Relaxed point defects in Bi2Mg4O9 (P-3c1)

Each is one defect in a periodic cell, named by the atoms that it adds and removes. Nearby atoms may have rearranged, and its site needn't be the most stable one. Unless it was free, the lattice is the bulk crystal's, which may come from another functional.

One interstitial H atom (Bi16HMg32O72, charge +1), loosely relaxed in r2SCAN:
121
Lattice="10.5745 0 0 5.2872 9.1578 0 0 0 14.2295" pbc="T T T"
Mg 5.267 3.064 0.257
Mg 10.566 3.125 0.263
Mg 7.932 7.636 0.251
Mg 13.208 7.638 0.257
O 1.007 1.57 1.117
O 8.667 0.143 1.201
O 3.374 0.153 1.19
O 6.32 1.597 1.238
O 3.445 2.885 1.183
O 8.757 2.873 1.194
O 6.038 4.722 1.197
O 11.328 4.748 1.195
O 8.991 6.148 1.185
O 3.713 6.163 1.192
O 6.113 7.46 1.187
O 11.39 7.469 1.192
Bi 5.261 0.004 2.017
Bi 10.567 0.002 2.006
Bi 7.928 4.585 2.02
Bi 13.218 4.598 2.009
Mg 2.638 1.543 2.663
Mg 7.924 1.529 2.715
Mg 5.29 6.112 2.678
Mg 10.571 6.114 2.673
O 1.574 0.015 3.55
O 6.85 0.002 3.572
O 4.489 1.366 3.573
O 9.791 1.371 3.563
O 7.144 3.222 3.572
O 12.427 3.225 3.557
O 4.217 4.583 3.563
O 9.507 4.584 3.562
O 12.431 5.95 3.567
O 7.143 5.951 3.568
O 9.782 7.797 3.568
O 15.074 7.802 3.563
Mg 5.286 3.058 4.462
Mg 10.576 3.061 4.46
Mg 7.93 7.641 4.459
Mg 13.217 7.638 4.461
Bi 0.007 0.007 5.117
Bi 5.284 0.004 5.134
Bi 7.935 4.588 5.121
Bi 13.221 4.587 5.126
O 6.118 1.716 5.937
O 11.408 1.713 5.939
O 3.711 3.017 5.94
O 9.001 3.015 5.936
O 6.043 4.443 5.937
O 11.326 4.444 5.937
O 8.766 6.291 5.938
O 14.052 6.293 5.934
O 6.359 7.595 5.936
O 11.643 7.591 5.937
O 8.68 9.024 5.941
O 13.975 9.026 5.935
Mg 2.651 1.536 6.882
Mg 7.936 1.531 6.866
Mg 5.296 6.107 6.873
Mg 10.582 6.11 6.88
Mg 10.585 3.06 7.349
Mg 13.219 7.635 7.346
Mg 5.295 3.057 7.352
Mg 7.942 7.629 7.352
O 1.912 0.146 8.31
O 7.189 0.142 8.306
O 4.228 1.582 8.313
O 9.512 1.583 8.307
O 1.817 2.875 8.329
O 7.115 2.868 8.319
O 4.561 4.721 8.313
O 9.84 4.706 8.332
O 6.88 6.144 8.31
O 12.162 6.156 8.302
O 4.462 7.446 8.303
O 9.751 7.448 8.315
Bi 0.01 0.003 9.07
Bi 5.29 0.003 9.116
Bi 2.665 4.592 9.115
Bi 7.944 4.574 9.13
Mg 7.924 1.518 9.74
Mg 2.658 1.534 9.783
Mg 5.303 6.095 9.768
Mg 10.592 6.123 9.769
O 6.117 7.779 10.634
O 3.717 0.005 10.676
O 6.085 1.365 10.679
O 11.355 1.36 10.693
O 3.435 3.225 10.689
O 6.382 4.569 10.684
O 11.677 4.633 10.667
O 8.744 5.91 10.684
O 3.458 5.955 10.682
O 11.363 7.805 10.681
O 14.307 9.153 10.678
O 8.74 3.144 10.758
Mg 10.67 3.144 11.495
Mg 5.297 3.049 11.577
Mg 7.978 7.613 11.551
Mg 13.204 7.633 11.571
Bi 5.285 0.011 12.239
H 8.993 1.89 12.172
Bi 2.669 4.597 12.241
Bi 5.345 9.063 12.169
Bi 7.93 4.587 12.26
O 9.58 1.685 12.941
O 4.457 1.72 13.049
O 12.125 3.018 13.024
O 9.838 4.444 13.042
O 7.097 6.308 13.034
O 9.502 7.594 13.041
O 14.801 7.594 13.049
O 7.188 9.037 13.036
O 6.877 2.997 13.064
O 4.558 4.448 13.052
O 12.402 6.3 13.051
O 12.465 9.037 13.059
Mg 2.635 1.55 13.997
Mg 5.295 6.107 14.022
Mg 10.577 6.126 14.002
Mg 7.833 1.513 14.123

One interstitial H atom (Bi16HMg32O72, charge -1), loosely relaxed in r2SCAN:
121
Lattice="10.5745 0 0 5.2872 9.1578 0 0 0 14.2295" pbc="T T T"
Mg 5.394 3.039 0.128
Mg 7.924 7.621 0.214
Mg 13.245 7.657 0.233
Mg 10.559 3.064 0.268
O 3.373 0.067 1.204
O 8.698 0.174 1.167
O 6.374 1.543 1.164
O 1.095 1.57 1.201
O 8.723 2.864 1.173
O 6.05 4.694 1.155
O 11.075 4.739 1.192
O 8.926 6.198 1.199
O 3.804 6.34 1.184
O 11.411 7.443 1.168
O 6.174 7.466 1.191
O 3.771 2.659 1.279
Bi 13.146 4.674 1.842
Bi 7.936 4.587 1.999
Bi 5.287 9.133 1.997
Bi 10.567 9.132 1.981
H 4.356 2.614 2.056
Mg 2.57 1.488 2.742
Mg 7.931 1.527 2.652
Mg 5.249 6.078 2.66
Mg 10.556 6.089 2.665
O 4.499 1.379 3.54
O 12.142 9.154 3.547
O 9.789 1.353 3.551
O 1.838 3.155 3.612
O 7.136 3.204 3.557
O 4.261 4.553 3.599
O 9.492 4.571 3.576
O 7.127 5.929 3.566
O 12.399 5.956 3.57
O 9.778 7.795 3.561
O 15.067 7.791 3.568
O 6.848 9.124 3.58
Mg 10.588 3.042 4.465
Mg 5.293 3.069 4.514
Mg 7.92 7.61 4.456
Mg 13.201 7.599 4.453
Bi 2.652 4.547 5.033
Bi 7.932 4.565 5.116
Bi 15.843 9.138 5.122
Bi 10.575 9.152 5.105
O 6.115 1.696 5.934
O 8.996 2.993 5.936
O 11.344 4.426 5.943
O 8.761 6.281 5.93
O 14.024 6.26 5.936
O 6.347 7.572 5.941
O 11.628 7.591 5.944
O 8.676 9.019 5.92
O 13.946 9.009 5.927
O 11.387 1.676 5.954
O 3.712 3.006 5.964
O 6.058 4.425 5.968
Mg 2.644 1.53 6.87
Mg 7.931 1.515 6.873
Mg 5.267 6.089 6.864
Mg 10.587 6.084 6.861
Mg 10.583 3.05 7.336
Mg 7.929 7.621 7.338
Mg 13.218 7.609 7.334
Mg 5.276 3.042 7.356
O 1.907 0.129 8.303
O 7.194 0.122 8.3
O 4.223 1.56 8.306
O 9.509 1.571 8.296
O 1.809 2.849 8.321
O 7.096 2.849 8.302
O 4.549 4.708 8.322
O 9.832 4.707 8.298
O 6.86 6.147 8.294
O 12.146 6.151 8.32
O 4.456 7.439 8.298
O 9.744 7.432 8.295
Bi 2.642 4.569 9.102
Bi 7.93 4.569 9.087
Bi 10.582 9.141 9.096
Bi 5.29 9.154 9.094
Mg 2.652 1.513 9.774
Mg 7.936 1.519 9.765
Mg 5.29 6.104 9.768
Mg 10.575 6.09 9.772
O 8.721 3.213 10.648
O 8.714 5.941 10.647
O 9.01 0.004 10.656
O 6.081 1.346 10.653
O 0.797 1.371 10.671
O 3.429 3.207 10.672
O 6.353 4.571 10.653
O 11.649 4.565 10.685
O 3.436 5.935 10.671
O 6.084 7.797 10.651
O 11.373 7.777 10.664
O 9.01 9.142 10.66
Mg 5.29 3.037 11.521
Mg 7.934 7.625 11.548
Mg 10.572 3.052 11.571
Mg 13.235 7.628 11.557
Bi 0.017 0.009 12.214
Bi 2.655 4.579 12.232
Bi 7.925 4.583 12.202
Bi 10.588 9.137 12.215
O 4.47 1.692 13.008
O 9.773 1.723 13.039
O 6.888 2.973 12.982
O 4.552 4.435 13.046
O 9.816 4.436 13.005
O 7.087 6.289 13.015
O 9.511 7.569 13.025
O 14.81 7.601 13.008
O 7.204 9.017 13.021
O 12.489 9.018 13.019
O 12.218 3.016 13.139
O 12.396 6.281 13.057
Mg 2.691 1.461 14.029
Mg 7.956 1.521 13.978
Mg 5.279 6.134 14.023
Mg 10.542 6.085 14.018

One interstitial He atom (Bi12HeMg24O54), relaxed in r2SCAN with the lattice free:
91
Lattice="0 0 -14.2438 7.9391 4.5836 -14.2438 7.9391 -4.5836 14.2438" pbc="T T T"
O 9.024 3.022 -22.563
Mg 5.317 3.057 -21.136
O 7.145 2.883 -20.188
Mg 2.671 1.526 -18.697
Mg 7.963 1.526 -18.701
O 6.1 1.368 -17.812
O 11.364 1.36 -17.84
O 8.758 3.219 -17.812
Mg 5.315 3.052 -16.916
O 4.494 1.698 -15.439
O 9.791 1.698 -15.441
O 6.901 3.024 -15.441
Mg 2.671 1.526 -14.481
Mg 7.963 1.526 -14.486
Mg 5.312 3.049 -14.004
O 8.733 0.137 -13.058
O 6.376 1.555 -13.058
O 8.782 2.887 -13.058
O 3.433 0.139 -13.045
O 14.015 0.13 -13.043
O 11.668 1.567 -13.043
Bi 0.024 0 -12.244
Bi 5.316 -0.003 -12.244
Bi 10.612 -0.002 -12.244
Mg 2.671 1.526 -11.57
Mg 7.963 1.526 -11.577
O 1.593 -0.003 -10.685
O 6.886 0 -10.688
O 12.178 -0.002 -10.683
O 4.534 1.357 -10.685
O 9.824 1.356 -10.688
O 7.18 3.223 -10.688
Mg 5.318 3.054 -9.799
Bi 0.026 -0.002 -9.129
Bi 5.317 0 -9.129
Bi 10.608 -0.003 -9.129
O 6.377 -1.562 -8.323
O 11.667 -1.562 -8.318
O 3.437 -0.137 -8.318
O 8.728 -0.14 -8.319
O 14.021 -0.139 -8.323
O 6.138 1.697 -8.319
O 11.431 1.696 -8.323
Mg 2.671 1.526 -7.365
Mg 7.963 1.526 -7.367
Mg 2.673 -1.531 -6.892
Mg 7.961 -1.53 -6.892
O 4.501 -1.693 -5.947
O 9.784 -1.703 -5.934
O 1.911 0.134 -5.934
O 7.198 0.139 -5.945
O 12.482 0.138 -5.947
O 4.257 1.564 -5.934
O 9.547 1.557 -5.945
Bi 0.029 -0.008 -5.13
Bi 5.321 0.006 -5.13
Bi 10.602 -0.002 -5.13
Mg 5.317 -3.057 -4.508
O 8.744 -3.228 -3.566
O 11.395 -1.357 -3.566
O 6.119 -1.336 -3.596
O 3.751 -0.004 -3.566
O 9.032 -0.008 -3.568
O 14.346 -0.029 -3.596
Mg 2.67 -1.527 -2.672
Mg 7.966 -1.53 -2.672
He 5.317 -3.057 -2.42
Bi 0.033 -0.009 -2.01
Bi 5.319 0.01 -2.01
Bi 10.599 -0.006 -2.01
O 7.174 -2.904 -1.159
O 9.549 -1.564 -1.195
O 4.255 -1.526 -1.159
O 12.461 -0.159 -1.159
O 1.908 -0.139 -1.195
O 7.198 -0.142 -1.197
Mg 5.317 -3.057 -0.199
Mg 2.669 -1.522 0.24
Mg 7.97 -1.532 0.24
O 9.027 -3.024 1.199
O 6.147 -1.702 1.201
O 11.43 -1.704 1.199
Mg 5.317 -3.057 2.685
O 7.18 -3.227 3.561
O 4.532 -1.359 3.561
O 9.824 -1.359 3.559
Mg 2.67 -1.53 4.445
Mg 7.963 -1.528 4.445
O 8.786 -2.889 5.926
Mg 5.317 -3.057 6.862
O 6.907 -3.033 8.297

One interstitial Na atom (Bi12Mg24NaO54), relaxed in r2SCAN with the lattice free:
91
Lattice="0 0 -14.3457 7.9487 4.5892 -14.3457 7.9488 -4.5892 14.3457" pbc="T T T"
Bi 7.927 4.574 -23.527
O 8.992 3.012 -22.722
Mg 10.583 3.056 -21.297
O 7.099 2.876 -20.306
Mg 7.934 1.528 -18.83
Mg 13.233 1.528 -18.843
O 6.06 1.356 -17.924
O 11.375 1.356 -17.93
O 8.722 3.238 -17.924
Mg 10.595 3.051 -17.049
Bi 7.894 4.557 -16.339
O 4.425 1.667 -15.499
O 9.74 1.75 -15.544
O 6.839 2.981 -15.544
Mg 7.934 1.528 -14.559
Mg 13.233 1.528 -14.576
Mg 10.581 3.058 -14.094
O 14.008 0.138 -13.154
O 11.643 1.552 -13.154
O 3.38 0.106 -13.068
O 8.712 0.138 -13.139
O 6.342 1.55 -13.139
O 8.749 2.896 -13.139
Bi 5.289 -0.007 -12.303
Bi 10.587 0.005 -12.303
Bi 15.876 -0.002 -12.303
Mg 13.233 1.528 -11.659
Mg 7.934 1.528 -11.646
O 6.863 -0.005 -10.755
O 12.152 0.014 -10.751
O 9.798 1.367 -10.755
O 7.142 3.223 -10.755
O 1.549 -0.01 -10.734
O 4.511 1.356 -10.734
Mg 10.593 3.056 -9.862
Bi 5.3 -0.001 -9.181
Bi 10.575 0.011 -9.181
O 6.347 -1.567 -8.365
O 11.654 -1.559 -8.404
O 3.401 -0.15 -8.404
O 8.69 -0.13 -8.376
O 13.996 -0.138 -8.365
O 6.121 1.703 -8.376
O 11.409 1.701 -8.365
Mg 7.934 1.528 -7.402
Mg 13.233 1.528 -7.405
Mg 7.933 -1.529 -6.951
Mg 13.236 -1.531 -6.951
O 9.78 -1.674 -6.061
O 1.836 0.138 -6.061
O 4.239 1.531 -6.061
O 4.455 -1.705 -5.97
O 7.184 0.131 -5.961
O 12.474 0.131 -5.97
O 9.519 1.577 -5.961
Bi 5.292 -0.007 -5.16
Bi 10.585 0.008 -5.16
Bi 15.875 -0.005 -5.16
O 8.754 -3.218 -3.627
O 6.065 -1.365 -3.585
O 11.363 -1.398 -3.627
O 3.686 0.022 -3.627
O 9.021 -0.009 -3.579
O 14.312 0.004 -3.585
Mg 7.923 -1.537 -2.703
Mg 13.234 -1.519 -2.703
Na 10.584 -3.061 -2.412
Bi 5.331 -0.021 -1.994
Bi 10.578 0.049 -1.994
O 7.113 -2.877 -1.206
O 4.212 -1.57 -1.206
O 9.569 -1.581 -1.153
O 1.861 -0.091 -1.153
O 7.224 -0.146 -1.199
O 12.478 -0.147 -1.206
Mg 10.584 -3.061 0.043
Mg 7.936 -1.529 0.252
Mg 13.235 -1.534 0.252
O 6.101 -1.695 1.192
O 8.98 -2.996 1.278
O 11.443 -1.705 1.278
Mg 10.584 -3.061 2.81
O 7.137 -3.241 3.594
O 4.515 -1.367 3.594
O 9.795 -1.351 3.611
Mg 7.928 -1.538 4.484
Mg 13.231 -1.522 4.484
O 8.748 -2.885 5.942
Mg 10.584 -3.061 6.806
O 6.874 -3.02 8.376
Mg 10.584 -3.061 9.528

One interstitial Ag atom (AgBi12Mg24O54), relaxed in r2SCAN with the lattice free:
91
Lattice="0.0125 -0.0016 14.3902 7.9561 4.5952 -14.3837 0.0104 9.1893 14.3892" pbc="T T T"
Bi 7.923 4.637 -12.343
Bi 7.938 4.6 -9.219
O 6.057 4.482 -8.396
Mg 5.294 3.086 -7.001
Mg 7.935 7.684 -6.965
O 6.913 6.168 -5.956
Mg 5.299 6.103 -4.546
Mg 7.905 10.744 -4.521
O 3.355 3.126 -3.567
O 6.406 4.623 -3.596
Ag 7.885 7.652 -3.209
Mg 5.282 3.095 -2.707
Mg 2.626 1.564 -2.411
Bi 7.901 4.572 -1.994
O 4.526 4.463 -1.205
O 7.11 6.2 -1.069
O 7.18 9.129 -1.071
Mg 5.278 6.125 -0.209
Mg 7.947 10.773 -0.194
Mg 2.67 1.551 0.121
Mg 5.288 3.094 0.262
O 6.043 4.737 1.249
O 3.693 6.167 1.198
O 6.124 7.495 1.206
O 6.346 10.788 1.232
O 1.046 1.626 1.3
O 3.529 2.902 1.328
Bi 2.638 4.616 2.045
Bi 5.329 9.192 2.043
Mg 5.292 6.141 2.703
Mg 7.953 10.752 2.707
Mg 2.654 1.547 2.849
O 1.849 3.264 3.625
O 4.2 4.634 3.608
O 7.152 5.968 3.614
O 4.536 7.842 3.601
O 6.89 9.207 3.6
O 7.163 12.445 3.598
Mg 5.296 3.095 4.48
Mg 7.947 7.671 4.498
Bi 2.627 4.631 5.168
Bi 5.317 9.209 5.168
O 0.794 1.731 5.948
O 3.714 3.063 5.945
O 3.408 9.066 5.924
O 0.741 4.485 5.977
O 3.474 6.316 5.973
O 6.366 7.646 5.996
O 6.136 10.913 5.978
Mg 2.638 1.555 6.779
Mg 5.302 6.151 6.944
Mg 7.951 10.735 6.953
Mg 2.64 7.676 7.361
O 1.836 2.976 8.305
O 4.447 7.508 8.345
O 4.242 10.761 8.272
O 4.551 4.734 8.399
O 1.573 6.214 8.35
O 7.166 9.329 8.432
O 7.108 12.076 8.398
Bi 2.648 4.675 9.196
Bi 5.243 9.212 9.202
Mg 2.645 1.562 9.478
O 1.026 1.203 10.748
O 1.186 4.804 10.759
O 3.509 5.951 10.792
O 0.762 7.799 10.799
O 5.765 7.841 10.753
O 3.597 9.36 10.79
O 6.066 10.55 10.81
Mg 2.682 7.67 11.635
Bi 2.631 4.674 12.399
Bi 5.387 9.175 12.407
O 1.808 6.401 13.188
O 4.233 7.648 13.19
O 1.923 9.217 13.162
O 4.344 10.858 13.159
O 6.84 12.184 13.19
O 1.797 2.945 13.259
Mg 0.016 3.054 14.532
Mg 2.669 7.688 14.632
O 0.792 4.747 15.568
O 0.813 7.553 15.57
O 3.423 9.305 15.683
O 1.859 5.985 17.975
O 1.559 9.202 18.003
O 4.548 10.56 18.012
Mg 2.664 7.676 18.857
O 1.052 7.626 20.348
O 1.863 9.348 22.629
Bi 0.036 9.156 23.589

One interstitial Ni atom (Bi12Mg24NiO54, net moment 3.8 μB), relaxed in r2SCAN with the lattice free:
91
Lattice="0.004 -0.0058 14.3453 7.9494 4.5915 -14.3449 0.0031 9.1674 14.3417" pbc="T T T"
O 6.117 4.456 -8.375
Mg 5.315 3.069 -6.944
O 7.035 6.249 -5.898
Mg 2.67 1.551 -4.449
Mg 5.31 6.138 -4.45
O 6.42 4.586 -3.567
O 6.263 7.756 -3.573
O 3.462 3.207 -3.534
O 4.551 4.45 -1.188
O 7.176 6.24 -1.084
O 7.144 9.022 -1.071
Mg 5.308 6.111 -0.232
O 1.094 1.548 1.238
O 3.512 2.871 1.22
O 6.077 4.711 1.214
O 3.734 6.155 1.196
O 6.386 10.75 1.228
O 6.136 7.46 1.25
Bi 2.689 4.582 1.993
Bi 5.315 9.185 2.007
Mg 5.318 6.117 2.69
O 1.893 3.227 3.554
O 4.253 4.582 3.576
O 7.186 5.929 3.561
O 4.524 7.821 3.588
O 6.882 9.177 3.576
O 7.182 12.383 3.58
Bi 2.673 4.592 5.105
Bi 5.311 9.167 5.134
O 0.869 1.693 5.886
O 0.782 4.473 5.895
O 6.365 7.583 5.922
O 3.703 3.056 5.988
O 3.48 6.263 5.973
O 3.448 9.034 5.994
O 6.139 10.828 6.022
Mg 5.311 6.117 6.943
Mg 2.635 1.528 6.953
Mg 0.036 3.054 7.127
Mg 2.662 7.632 7.412
O 1.636 2.815 8.424
O 4.789 4.736 8.383
O 1.559 6.251 8.389
O 4.451 7.374 8.373
O 7.372 9.159 8.423
O 4.12 10.897 8.368
O 7.108 11.992 8.388
Bi 2.775 4.626 9.049
Bi 5.241 9.227 9.058
Ni 0.032 3.053 9.615
Mg 0.046 6.067 9.897
O 0.767 1.455 10.741
O 0.987 4.462 10.789
O 3.445 5.942 10.78
O 0.816 7.825 10.771
O 3.755 9.152 10.77
O 6.134 10.537 10.8
Mg 2.693 7.632 11.665
Mg 5.318 12.212 11.68
Mg 0.015 3.063 12.045
Bi 2.687 4.557 12.278
Bi 5.337 9.183 12.276
O 1.848 6.253 13.127
O 4.288 7.617 13.131
O 1.902 9.04 13.133
O 4.514 10.847 13.168
O 6.922 12.186 13.165
O 1.634 3.054 13.258
Mg 0.027 6.098 14.117
Mg 2.69 10.696 14.114
Mg 2.679 7.632 14.56
Mg 5.323 12.219 14.573
Mg 0.025 3.048 14.729
O 0.854 7.462 15.534
O 0.788 4.725 15.588
O 3.436 9.295 15.551
Bi 0.014 9.147 16.345
Mg 0.033 6.106 17.036
Mg 2.672 10.681 17.034
O 1.909 5.945 17.91
O 1.592 9.144 17.916
O 4.535 10.531 17.944
Mg 0.024 3.046 18.711
Mg 2.674 7.635 18.834
Mg 5.326 12.226 18.829
Bi 0.03 9.152 19.459
O 1.081 7.612 20.304
Mg 0.064 6.101 21.303
O 1.895 9.278 22.729
Bi 0.017 9.081 23.529
Bi 0.015 9.147 26.685
